Relaxed crystal structures

RbAg2F5 (Cmmm), relaxed in r2SCAN:
{"group": "Cmmm", "cell": {"a": 12.245, "b": 5.074, "c": 4.168}, "sites": [["Rb", "2c", 0.5, 0, 0.5], ["Ag", "4g", 0.1702, 0, 0], ["F", "2a", 0, 0, 0], ["F", "4g", 0.3413, 0, 0], ["F", "4h", 0.162, 0, 0.5]]}

Na2CuF5 (P4/m), relaxed in r2SCAN:
{"group": "P4/m", "cell": {"a": 5.609, "c": 3.689}, "sites": [["Na", "2f", 0, 0.5, 0.5], ["Cu", "1a", 0, 0, 0], ["F", "1b", 0, 0, 0.5], ["F", "4j", 0.2938, 0.1596, 0]]}
